Relaxed structures from a DFT study of C on O's site in a stack of monoclinic HfO2(010) between Mo(110) electrodes with 5.6 more O per nm²

They can include metastable forms and reference structures, such as a clean host or a free molecule. Learned potentials proposed many of the starting structures, and made any amorphous part.

A periodic cell (CHf56Mo75O123), relaxed in r2SCAN:
255
Lattice="10.59 0 0 -1.6816 10.0883 0 -0.1836 -0.7258 30.254" pbc="T T T"
Mo 4.95 2.472 0.042
Mo 7.845 5.643 0.011
Mo 7.54 0.484 0.112
Mo 7.608 3.082 0.087
Mo -0.236 3.844 0.119
Mo -0.08 6.462 0.059
Mo 8.076 8.365 0.108
Mo 0.15 9.128 0.114
Mo 6.147 1.382 2.137
Mo 3.73 3.434 2.135
Mo 3.969 6.121 2.117
Mo 4.201 8.785 2.108
Mo 0.744 0.047 2.18
Mo 3.446 0.718 2.153
Mo 8.928 2.095 2.238
Mo 0.996 2.712 2.167
Mo 6.419 4.103 2.234
Mo 9.108 4.776 2.238
Mo 1.27 5.445 2.214
Mo 6.637 6.775 2.215
Mo -1.206 7.418 2.223
Mo 1.5 8.101 2.198
Mo 6.956 9.492 2.161
Mo 7.384 0.407 4.379
Mo 10.089 1.069 4.39
Mo 2.23 1.751 4.375
Mo 4.918 2.415 4.363
Mo 7.637 3.096 4.38
Mo -0.224 3.77 4.428
Mo 2.492 4.456 4.376
Mo 5.168 5.105 4.396
Mo 7.901 5.778 4.424
Mo 0.028 6.448 4.43
Mo 2.748 7.137 4.392
Mo 5.449 7.796 4.385
Mo 8.168 8.471 4.428
Mo 0.281 9.134 4.412
Mo 2.999 9.809 4.36
Mo 6.178 1.385 6.511
Mo 1.043 2.769 6.535
Mo 0.749 0.036 6.639
Mo 3.474 0.746 6.585
Mo 8.892 2.062 6.599
Mo 3.709 3.443 6.631
Mo 6.381 4.089 6.551
Mo 9.152 4.769 6.615
Mo 6.654 6.78 6.616
Mo 1.501 8.141 6.619
Mo 4.225 8.813 6.598
Mo 6.937 9.453 6.613
Mo 1.252 5.468 6.664
Mo 3.943 6.131 6.653
Mo -1.221 7.424 6.68
Mo 3.031 9.85 8.637
Mo 10.181 1.288 8.661
Mo 5.007 2.377 8.711
Mo 7.574 2.946 8.67
Mo 7.84 5.625 8.716
Mo 0.219 9.188 8.727
Mo 7.363 0.378 8.826
Mo 2.225 1.738 8.774
Mo 2.405 4.295 8.825
Mo 5.262 5.1 8.817
Mo 5.432 7.797 8.819
Mo -0.201 3.89 8.85
Mo 0.062 6.532 8.91
Mo 2.681 7.249 8.873
Mo 7.982 8.437 8.902
O 9.304 0.089 9.983
O 3.551 5.437 10.066
O 9.421 5.396 10.193
O -0.992 8.121 10.29
O -0.254 2.524 10.548
O 2.119 0.244 10.638
O 2.398 2.885 10.568
O 6.517 5.284 10.62
O 4.06 7.894 10.574
O 6.797 7.87 10.592
O 5.004 2.791 10.7
O 7.749 2.943 10.686
O 1.348 7.119 10.665
O 6.995 0.36 10.958
Hf 3.664 1.449 11.458
Hf 8.783 1.41 11.507
Hf 8.085 6.454 11.462
Hf 2.927 6.455 11.71
Hf 0.969 3.428 11.937
Hf 6.339 3.658 11.949
Hf 0.3 8.663 11.866
Hf 5.465 8.715 11.954
O 2.078 9.699 12.493
O 2.632 4.694 12.648
O 8.87 -0.304 12.687
O 7.993 4.813 12.706
O -1.163 7.347 12.897
O -0.419 2.247 13.052
O 2.25 2.205 13.08
O 4.875 2.284 13.128
O 4.129 7.34 13.134
O 6.764 7.288 13.134
O 7.543 2.303 13.16
O 1.499 7.346 13.186
O 0.088 4.743 13.332
O 5.327 4.788 13.426
O -0.657 9.759 13.395
O 4.611 9.758 13.574
Hf 8.165 8.699 14.02
Hf 3.656 3.696 14.089
Hf 8.959 3.72 14.076
Hf 2.86 8.755 14.149
Hf 0.953 1.365 14.524
Hf 6.248 1.416 14.536
Hf 0.156 6.438 14.501
Hf 5.482 6.457 14.592
O 9.834 0.331 15.206
O 4.469 0.396 15.225
O 8.999 5.461 15.173
O 3.736 5.371 15.326
O 2.36 2.839 15.624
O 7.692 2.851 15.64
O -1.032 7.867 15.619
O 6.89 7.885 15.607
O -0.26 2.805 15.658
O 5.009 2.822 15.724
O 4.239 7.837 15.719
O 1.596 7.852 15.668
O 1.855 0.4 16.094
O 7.159 0.404 16.102
O 1.022 5.397 16.067
O 6.477 5.391 16.124
Hf 8.928 1.402 16.638
Hf 3.61 1.424 16.739
Hf 2.787 6.465 16.738
Hf 8.168 6.581 16.651
Hf 1.047 3.627 17.092
Hf 6.275 3.608 17.08
Hf 0.228 8.744 17.128
Hf 5.513 8.725 17.145
O 3.656 -0.299 17.823
O 8.935 -0.286 17.812
O 8.762 4.845 17.797
O 2.624 4.772 17.953
O -1.232 7.501 18.14
O -0.32 2.227 18.151
O 4.899 2.283 18.215
O 4.09 7.326 18.214
O 6.755 7.333 18.249
O 2.273 2.309 18.276
O 7.528 2.337 18.254
O 1.451 7.376 18.297
O 5.484 4.724 18.606
C -0.683 5.031 18.602
O 1.056 -0.315 18.715
O 6.305 -0.321 18.671
Hf 3.713 3.697 19.333
Hf 2.89 8.736 19.316
Hf 8.145 8.775 19.296
Hf 9.014 3.307 19.378
Hf 5.483 6.468 19.729
Hf 1.067 1.387 19.776
Hf 6.27 1.394 19.786
Hf 0.207 6.639 19.782
O 9.168 5.301 20.074
O 4.555 0.377 20.429
O 9.831 0.427 20.386
O 3.783 5.411 20.437
O 7.696 2.727 20.845
O 2.462 2.8 20.792
O 1.638 7.929 20.826
O 6.896 7.864 20.764
O -0.182 2.791 20.854
O 5.084 2.821 20.868
O -1.066 7.826 20.89
O 4.261 7.842 20.875
O 1.106 5.421 21.14
O 6.469 5.393 21.157
O 7.203 0.334 21.26
O 1.919 0.368 21.29
Hf 2.837 6.487 21.924
Hf 8.085 6.509 21.939
Hf 3.662 1.424 21.951
Hf 8.953 1.381 21.991
Hf 1.096 3.688 22.341
Hf 6.381 3.683 22.327
Hf 0.265 8.731 22.406
Hf 5.513 8.708 22.364
O 8.192 4.717 22.872
O 8.963 -0.344 23.031
O 2.822 4.738 22.982
O 3.662 -0.299 23.071
O -0.326 2.285 23.369
O 4.953 2.291 23.37
O 7.6 2.301 23.432
O 1.471 7.318 23.426
O 4.111 7.346 23.412
O 6.784 7.279 23.386
O -1.175 7.36 23.386
O 2.306 2.301 23.46
O 6.295 -0.303 23.82
O 0.195 4.748 23.787
O 5.489 4.742 23.797
O 1.06 -0.292 23.871
Hf 3.729 3.682 24.497
Hf 9.038 3.707 24.474
Hf 8.244 8.751 24.532
Hf 2.918 8.758 24.578
Hf 6.296 1.449 24.939
Hf 0.205 6.447 24.938
Hf 1.072 1.418 25.028
Hf 5.491 6.443 24.959
O 9.028 5.444 25.545
O 3.767 5.375 25.611
O 9.984 0.334 25.689
O 4.642 0.364 25.731
O 7.705 2.883 25.881
O 1.622 7.804 25.915
O 6.947 7.865 25.885
O -0.246 2.828 25.979
O 5.098 2.835 25.999
O 2.412 2.886 25.963
O -0.988 7.873 26.073
O 7.33 0.326 26.242
O 4.28 7.783 26.158
O 1.062 5.396 26.424
O 6.428 5.468 26.406
O 2.109 0.372 26.469
Hf 8.886 1.524 27.045
Hf 2.813 6.352 27.146
Hf 3.693 1.681 27.171
Hf 8.2 6.513 27.154
Hf 5.705 8.759 27.397
Hf 6.43 3.751 27.543
Hf 0.343 8.66 27.486
Hf 0.855 3.636 27.635
O 8.107 4.829 28.216
O 7.376 2.168 28.3
O 8.716 -0.091 28.371
O 2.029 7.795 28.415
O -0.479 2.247 28.49
O 2.163 2.346 28.497
O 4.717 3.065 28.489
O 2.144 4.948 28.545
O 6.831 7.383 28.462
O -0.824 7.182 28.576
O 3.965 0.459 28.794
O 4.228 6.058 28.807
O 1.061 -0.262 28.918
O 4.495 8.791 29.02
Mo 9.904 0.374 30.082
Mo 2.064 1.02 30.228
Mo 5.012 4.447 30.162
Mo 2.466 6.349 30.181
Mo 5.373 7.067 30.183
Mo 2.642 8.989 30.173
Mo 2.18 3.658 30.25

A periodic cell (CHf56Mo75O123), relaxed in r2SCAN:
255
Lattice="10.59 0 0 -1.6816 10.0883 0 -0.1836 -0.7258 30.254" pbc="T T T"
Mo 4.967 2.486 0.045
Mo 7.854 5.641 0.007
Mo 7.553 0.493 0.101
Mo 7.626 3.087 0.086
Mo -0.219 3.831 0.12
Mo -0.071 6.456 0.07
Mo 8.11 8.347 0.059
Mo 0.189 9.11 0.108
Mo 6.169 1.388 2.144
Mo 3.743 3.439 2.133
Mo 3.986 6.124 2.12
Mo 4.218 8.789 2.113
Mo 6.98 9.494 2.146
Mo 0.766 0.045 2.155
Mo 3.473 0.723 2.164
Mo 8.953 2.093 2.236
Mo 1.016 2.717 2.17
Mo 6.44 4.108 2.238
Mo 9.127 4.777 2.241
Mo 1.288 5.448 2.214
Mo 6.655 6.785 2.208
Mo -1.187 7.421 2.218
Mo 1.521 8.102 2.203
Mo 7.411 0.411 4.379
Mo 10.109 1.072 4.392
Mo 2.249 1.753 4.376
Mo 4.945 2.422 4.365
Mo 7.66 3.102 4.383
Mo -0.202 3.77 4.426
Mo 2.512 4.462 4.38
Mo 5.189 5.11 4.399
Mo 7.923 5.782 4.427
Mo 0.046 6.449 4.431
Mo 2.771 7.144 4.397
Mo 5.475 7.8 4.384
Mo 8.192 8.477 4.423
Mo 0.302 9.138 4.411
Mo 3.025 9.815 4.361
Mo 6.206 1.39 6.513
Mo 1.065 2.773 6.537
Mo 0.775 0.041 6.642
Mo 3.502 0.755 6.581
Mo 8.918 2.069 6.604
Mo 3.731 3.447 6.638
Mo 6.407 4.095 6.559
Mo 9.17 4.779 6.622
Mo 6.676 6.783 6.618
Mo 1.527 8.142 6.618
Mo 4.25 8.82 6.605
Mo 6.961 9.452 6.619
Mo 1.276 5.468 6.659
Mo 3.971 6.138 6.656
Mo -1.195 7.433 6.679
Mo 3.061 9.848 8.631
Mo 10.209 1.298 8.668
Mo 5.036 2.379 8.718
Mo 7.585 2.949 8.692
Mo 7.866 5.634 8.732
Mo 0.267 9.202 8.724
Mo 7.408 0.39 8.836
Mo 2.254 1.736 8.782
Mo 2.423 4.317 8.815
Mo 5.283 5.108 8.834
Mo 5.461 7.79 8.847
Mo -0.2 3.91 8.851
Mo 0.09 6.549 8.939
Mo 2.709 7.242 8.887
Mo 8.011 8.439 8.9
O 9.339 0.091 9.982
O 3.56 5.453 10.064
O 9.429 5.421 10.201
O -0.904 8.143 10.206
O -0.242 2.531 10.529
O 2.407 2.92 10.528
O 2.146 0.266 10.62
O 6.525 5.27 10.608
O 4.091 7.899 10.559
O 6.824 7.861 10.585
O 5.012 2.776 10.701
O 7.76 2.942 10.69
O 1.385 7.107 10.652
O 7.03 0.352 10.939
Hf 8.806 1.413 11.531
Hf 3.653 1.483 11.517
Hf 8.068 6.426 11.526
Hf 2.953 6.456 11.747
Hf 0.976 3.432 11.947
Hf 0.321 8.683 11.88
Hf 6.337 3.638 11.99
Hf 5.495 8.724 11.99
O 2.098 9.719 12.482
O 8.894 -0.303 12.694
O 2.638 4.698 12.658
O 7.973 4.801 12.731
O -1.153 7.371 12.849
O -0.398 2.243 13.041
O 2.257 2.193 13.02
O 4.89 2.307 13.14
O 6.792 7.301 13.13
O 4.155 7.361 13.128
O 7.559 2.294 13.157
O 0.061 4.76 13.239
O 1.525 7.371 13.159
O 5.339 4.827 13.384
O -0.624 9.759 13.39
O 6.315 -0.309 13.565
Hf 3.687 3.72 14.133
Hf 8.993 3.699 14.097
Hf 8.201 8.707 14.063
Hf 2.89 8.773 14.172
Hf 0.205 6.426 14.495
Hf 1.002 1.367 14.559
Hf 6.285 1.425 14.591
Hf 5.53 6.462 14.629
O 9.877 0.33 15.235
O 4.513 0.402 15.237
O 9.079 5.427 15.181
O 3.865 5.364 15.37
O 2.435 2.767 15.533
O -0.227 2.791 15.64
O 7.731 2.838 15.64
O -0.986 7.835 15.62
O 6.939 7.872 15.621
O 5.069 2.833 15.733
O 1.623 7.869 15.657
O 4.269 7.85 15.706
O 1.261 5.328 15.782
O 1.89 0.37 16.078
O 7.191 0.405 16.115
O 6.524 5.391 16.097
Hf 3.61 1.442 16.744
Hf 8.959 1.415 16.7
Hf 2.798 6.474 16.718
Hf 8.23 6.527 16.688
Hf 6.329 3.642 17.116
Hf 0.977 3.715 17.102
Hf 0.229 8.735 17.169
Hf 5.526 8.728 17.18
O 3.638 -0.291 17.837
O 8.919 -0.28 17.844
O 8.559 4.833 17.849
O 2.59 4.808 17.95
C -0.467 4.987 18.083
O -0.367 2.227 18.212
O 4.905 2.299 18.214
O 4.078 7.341 18.214
O -1.27 7.523 18.176
O 2.263 2.331 18.255
O 7.555 2.388 18.296
O 6.74 7.335 18.274
O 1.422 7.354 18.281
O 5.457 4.745 18.599
O 1.02 -0.278 18.684
O 6.284 -0.312 18.67
Hf 3.682 3.704 19.311
Hf 2.844 8.718 19.319
Hf 8.134 8.774 19.336
Hf 9.019 3.558 19.403
Hf 1.019 1.423 19.737
Hf 0.039 6.418 19.682
Hf 5.451 6.477 19.738
Hf 6.267 1.415 19.77
O 4.542 0.373 20.427
O 9.843 0.411 20.436
O 3.738 5.415 20.42
O 8.98 5.362 20.477
O 2.433 2.808 20.786
O 7.682 2.774 20.844
O -1.091 7.841 20.848
O 1.589 7.898 20.814
O 6.855 7.869 20.796
O -0.216 2.835 20.853
O 5.052 2.82 20.862
O 4.219 7.847 20.88
O 1.091 5.375 21.113
O 6.347 5.414 21.224
O 1.895 0.382 21.269
O 7.185 0.352 21.254
Hf 3.63 1.417 21.911
Hf 8.919 1.406 21.944
Hf 2.775 6.485 21.878
Hf 8.072 6.474 21.901
Hf 1.063 3.686 22.325
Hf 6.33 3.688 22.334
Hf 0.217 8.708 22.319
Hf 5.479 8.709 22.356
O 8.908 -0.311 23.04
O 8.045 4.745 23.009
O 2.765 4.751 23
O 3.617 -0.299 23.054
O -0.366 2.28 23.372
O 4.906 2.29 23.377
O 7.557 2.29 23.445
O 1.414 7.324 23.421
O 4.046 7.348 23.419
O 6.702 7.329 23.447
O -1.227 7.351 23.379
O 2.267 2.301 23.472
O 6.242 -0.304 23.828
O 0.124 4.75 23.768
O 5.405 4.737 23.821
O 1.012 -0.313 23.851
Hf 3.677 3.689 24.476
Hf 8.985 3.698 24.457
Hf 8.178 8.745 24.48
Hf 2.854 8.763 24.526
Hf 6.254 1.446 24.919
Hf 0.154 6.443 24.9
Hf 5.438 6.452 24.938
Hf 1.02 1.393 24.981
O 3.718 5.364 25.639
O 9.008 5.424 25.581
O 9.944 0.319 25.691
O 4.597 0.359 25.742
O 7.67 2.877 25.9
O 1.586 7.803 25.917
O 6.923 7.869 25.919
O -0.275 2.814 25.979
O 5.063 2.829 26.009
O 2.366 2.877 25.993
O -1.03 7.854 26.082
O 4.243 7.776 26.184
O 7.288 0.339 26.266
O 1.029 5.402 26.415
O 6.393 5.474 26.41
O 2.076 0.365 26.472
Hf 8.871 1.519 27.037
Hf 3.672 1.67 27.148
Hf 2.771 6.372 27.121
Hf 8.151 6.503 27.122
Hf 0.29 8.656 27.427
Hf 5.675 8.76 27.374
Hf 6.408 3.742 27.512
Hf 0.868 3.614 27.571
O 8.068 4.834 28.228
O 7.38 2.186 28.323
O 8.697 -0.092 28.389
O 1.958 7.807 28.447
O -0.467 2.239 28.486
O 2.158 2.35 28.515
O 4.715 3.06 28.503
O 2.123 4.952 28.535
O 6.793 7.383 28.489
O -0.896 7.208 28.644
O 3.93 0.483 28.84
O 4.204 6.067 28.827
O 1.095 -0.272 28.927
O 4.487 8.794 29.032
Mo 9.917 0.38 30.072
Mo 2.118 1.008 30.202
Mo 2.173 3.667 30.231
Mo 5.004 4.463 30.168
Mo 2.478 6.346 30.166
Mo 5.382 7.07 30.174
Mo 2.657 9.001 30.188

A periodic cell (CHf56Mo75O123), relaxed in r2SCAN:
255
Lattice="10.59 0 0 -1.6816 10.0883 0 -0.1836 -0.7258 30.254" pbc="T T T"
Mo 4.995 2.49 0.049
Mo 7.867 5.64 0.007
Mo 8.144 8.342 0.041
Mo 7.577 0.496 0.098
Mo 7.645 3.089 0.092
Mo -0.193 3.827 0.131
Mo -0.058 6.451 0.07
Mo 0.234 9.091 0.098
Mo 0.789 0.036 2.144
Mo 3.765 3.435 2.136
Mo 4.009 6.119 2.126
Mo 4.24 8.787 2.121
Mo 7.007 9.494 2.144
Mo 3.503 0.721 2.174
Mo 6.195 1.386 2.156
Mo 8.977 2.089 2.24
Mo 1.04 2.715 2.173
Mo 6.463 4.106 2.246
Mo 9.149 4.775 2.245
Mo 1.312 5.443 2.221
Mo 6.678 6.788 2.211
Mo -1.161 7.42 2.217
Mo 1.544 8.097 2.206
Mo 7.434 0.407 4.385
Mo 10.131 1.068 4.394
Mo 2.268 1.747 4.382
Mo 4.968 2.418 4.371
Mo 7.682 3.099 4.388
Mo -0.183 3.765 4.427
Mo 2.529 4.455 4.383
Mo 5.207 5.104 4.402
Mo 7.943 5.78 4.43
Mo 0.063 6.443 4.435
Mo 2.791 7.141 4.404
Mo 5.498 7.797 4.383
Mo 8.214 8.476 4.421
Mo 0.322 9.134 4.412
Mo 3.045 9.809 4.364
Mo 6.224 1.382 6.511
Mo 1.081 2.767 6.54
Mo 0.795 0.035 6.644
Mo 3.52 0.749 6.584
Mo 8.94 2.066 6.608
Mo 3.746 3.437 6.647
Mo 6.424 4.093 6.566
Mo 9.183 4.778 6.627
Mo 6.695 6.776 6.609
Mo 1.55 8.138 6.622
Mo 4.269 8.817 6.614
Mo 6.978 9.443 6.621
Mo 1.29 5.46 6.653
Mo 3.988 6.13 6.651
Mo -1.177 7.429 6.677
Mo 10.23 1.293 8.677
Mo 5.049 2.354 8.718
Mo 7.592 2.943 8.699
Mo 7.88 5.64 8.742
Mo 0.29 9.193 8.725
Mo 3.101 9.835 8.652
Mo 7.442 0.402 8.834
Mo 2.265 1.721 8.789
Mo 2.417 4.324 8.816
Mo 5.294 5.119 8.842
Mo -0.193 3.912 8.861
Mo 0.094 6.547 8.949
Mo 2.72 7.217 8.879
Mo 5.479 7.754 8.859
Mo 8.027 8.432 8.899
O 9.34 0.088 9.972
O 3.559 5.467 10.052
O 9.428 5.43 10.202
O -0.878 8.144 10.175
O -0.243 2.53 10.514
O 2.394 2.921 10.499
O 4.068 7.942 10.48
O 2.153 0.263 10.586
O 6.535 5.252 10.578
O 1.392 7.097 10.618
O 6.815 7.845 10.557
O 4.999 2.78 10.672
O 7.765 2.933 10.673
O 7.031 0.359 10.903
Hf 3.642 1.486 11.539
Hf 8.813 1.413 11.56
Hf 8.041 6.403 11.584
Hf 2.925 6.438 11.766
Hf 0.306 8.683 11.908
Hf 0.964 3.433 11.971
Hf 6.332 3.609 12.003
Hf 5.485 8.748 11.993
O 2.084 9.709 12.458
O 2.616 4.668 12.598
O 7.966 4.775 12.732
O 7.208 9.767 12.668
O -1.17 7.362 12.836
O -0.406 2.234 13.029
O 2.245 2.174 12.993
O 4.897 2.29 13.098
O 7.556 2.273 13.138
O 1.5 7.35 13.142
O 6.77 7.298 13.1
O 4.141 7.394 13.054
O 0.07 4.743 13.287
O 5.32 4.825 13.313
O -0.63 9.753 13.379
O 6.307 -0.304 13.543
Hf 3.686 3.695 14.139
Hf 8.189 8.695 14.101
Hf 8.991 3.667 14.158
Hf 2.879 8.765 14.184
Hf 0.984 1.357 14.593
Hf 6.274 1.43 14.62
Hf 0.178 6.426 14.555
Hf 5.475 6.464 14.585
O 3.699 5.457 15.141
O 9.855 0.322 15.207
O 4.495 0.402 15.204
O 9.03 5.41 15.211
O 2.434 2.73 15.484
O -0.253 2.786 15.639
O 7.696 2.812 15.614
O -1.034 7.83 15.62
O 6.897 7.849 15.597
O 1.588 7.865 15.617
O 5.046 2.851 15.694
O 4.234 7.85 15.687
O 1.113 5.382 15.955
O 6.349 5.399 16.039
O 1.877 0.355 16.084
O 7.156 0.367 16.102
Hf 8.926 1.404 16.734
Hf 3.624 1.451 16.747
Hf 2.801 6.449 16.725
Hf 8.109 6.459 16.728
Hf 1.055 3.66 17.176
Hf 6.345 3.676 17.197
Hf 0.228 8.712 17.175
Hf 5.521 8.715 17.182
O 2.974 4.636 17.621
O 8.951 -0.36 17.789
O 3.666 -0.309 17.796
O 8.06 4.732 17.787
O -0.377 2.128 18.164
O 4.927 2.29 18.21
O 4.091 7.331 18.203
O -1.211 7.362 18.17
O 2.308 2.245 18.259
O 7.563 2.264 18.251
O 6.735 7.307 18.28
O 1.47 7.359 18.265
O 1.029 -0.331 18.703
O 6.31 -0.335 18.695
O 5.46 4.716 18.715
C 0.321 4.639 18.761
Hf 3.648 3.716 19.291
Hf 9.098 3.764 19.272
Hf 2.856 8.732 19.312
Hf 8.171 8.729 19.328
Hf 6.289 1.445 19.739
Hf 0.955 1.467 19.717
Hf 0.152 6.41 19.721
Hf 5.427 6.473 19.747
O 4.529 0.387 20.406
O 9.808 0.382 20.398
O 3.612 5.462 20.356
O 8.903 5.486 20.378
O 2.39 2.831 20.806
O 7.671 2.806 20.81
O 1.585 7.904 20.815
O 6.832 7.878 20.79
O -0.27 2.788 20.936
O 5.028 2.832 20.864
O -1.14 7.92 20.93
O 4.206 7.855 20.906
O 1.873 0.406 21.274
O 7.167 0.375 21.269
O 6.281 5.459 21.302
O 0.987 5.499 21.409
Hf 3.62 1.43 21.876
Hf 8.914 1.44 21.885
Hf 2.768 6.49 21.916
Hf 8.071 6.503 21.893
Hf 1.048 3.682 22.32
Hf 6.346 3.684 22.289
Hf 0.209 8.731 22.302
Hf 5.489 8.731 22.334
O 3.631 -0.277 23.046
O 8.921 -0.296 23.028
O 2.828 4.73 22.986
O 8.106 4.737 22.959
O -0.372 2.266 23.422
O 4.912 2.29 23.378
O -1.224 7.339 23.426
O 2.273 2.303 23.504
O 7.563 2.299 23.453
O 4.05 7.35 23.456
O 6.704 7.347 23.464
O 1.424 7.367 23.473
O 1.014 -0.315 23.88
O 6.251 -0.307 23.855
O 0.176 4.701 23.887
O 5.453 4.715 23.876
Hf 8.978 3.7 24.446
Hf 3.688 3.688 24.464
Hf 2.842 8.782 24.51
Hf 8.164 8.762 24.46
Hf 6.254 1.457 24.893
Hf 0.145 6.444 24.889
Hf 5.431 6.455 24.919
Hf 0.995 1.413 24.952
O 3.691 5.367 25.646
O 8.971 5.434 25.578
O 9.931 0.319 25.713
O 4.586 0.371 25.754
O 7.666 2.882 25.916
O 6.919 7.877 25.93
O -0.291 2.819 26.014
O 5.063 2.829 26.029
O 2.357 2.89 26.028
O 1.594 7.815 25.952
O -1.043 7.851 26.125
O 4.239 7.772 26.225
O 7.272 0.36 26.299
O 2.074 0.375 26.491
O 0.99 5.441 26.488
O 6.365 5.497 26.457
Hf 8.876 1.523 27.041
Hf 3.674 1.666 27.139
Hf 2.771 6.383 27.118
Hf 8.135 6.498 27.108
Hf 0.287 8.668 27.392
Hf 5.674 8.766 27.357
Hf 0.891 3.608 27.544
Hf 6.41 3.739 27.489
O 8.072 4.836 28.244
O 8.694 -0.084 28.42
O 7.399 2.207 28.352
O -0.44 2.224 28.508
O 2.168 2.346 28.549
O 4.732 3.063 28.527
O 2.16 4.934 28.547
O 6.799 7.396 28.512
O 1.929 7.807 28.509
O -0.906 7.204 28.715
O 1.126 -0.283 28.942
O 3.944 0.492 28.862
O 4.216 6.073 28.852
O 4.505 8.788 29.049
Mo 9.94 0.387 30.073
Mo 2.154 0.993 30.202
Mo 2.188 3.669 30.228
Mo 5.023 4.475 30.179
Mo 2.494 6.338 30.167
Mo 5.405 7.077 30.175
Mo 2.691 9.012 30.203
